Relaxed surfaces of Ba2KNa3O4 (P21/m)

Miller indices refer to the conventional cell with roughly a = 6.9 Å, b = 4.0 Å, c = 12.9 Å, beta = 89.8°. A slab's termination, or an adsorbate's site, needn't be the most stable one. Unless it was free, the lattice is the bulk crystal's, which may come from another functional.

A (001) slab (8 Ba, 4 K, 12 Na and 16 O atoms), relaxed in r2SCAN+rVV10 with the first 24 atoms held:
40
Lattice="3.9567 0 0 0 6.8757 0 0 0 40.1037" pbc="T T F"
Na 2.968 2.885 12.805
Na 0.989 6.258 12.779
Na 2.968 0.598 14.334
Na 0.989 3.97 14.308
O 2.968 2.909 15.127
O 0.989 6.238 15.145
Ba 2.968 5.133 16.629
Ba 0.989 1.731 16.717
O 2.968 0.663 18.145
O 0.989 3.871 18.325
Na 2.968 2.903 19.125
K 0.989 6.232 19.213
K 2.968 0.643 20.891
Na 0.989 3.973 20.979
O 2.968 3.005 21.778
O 0.989 6.213 21.959
Ba 2.968 5.145 23.387
Ba 0.989 1.743 23.475
O 2.968 0.638 24.958
O 0.989 3.967 24.977
Na 2.968 2.905 25.796
Na 0.989 6.278 25.77
Na 2.968 0.618 27.325
Na 0.989 3.991 27.299
K 2.968 0.549 7.666
Na 0.989 4.01 8.144
O 2.968 2.921 8.879
O 0.989 6.224 8.92
Ba 0.989 1.697 10.445
Ba 2.968 5.158 10.437
O 2.968 0.584 11.984
O 0.989 3.977 11.969
O 2.968 2.899 28.135
O 0.989 6.292 28.12
Ba 0.989 1.718 29.666
Ba 2.968 5.179 29.659
O 2.968 0.652 31.184
O 0.989 3.955 31.225
Na 2.968 2.866 31.96
K 0.989 6.327 32.438
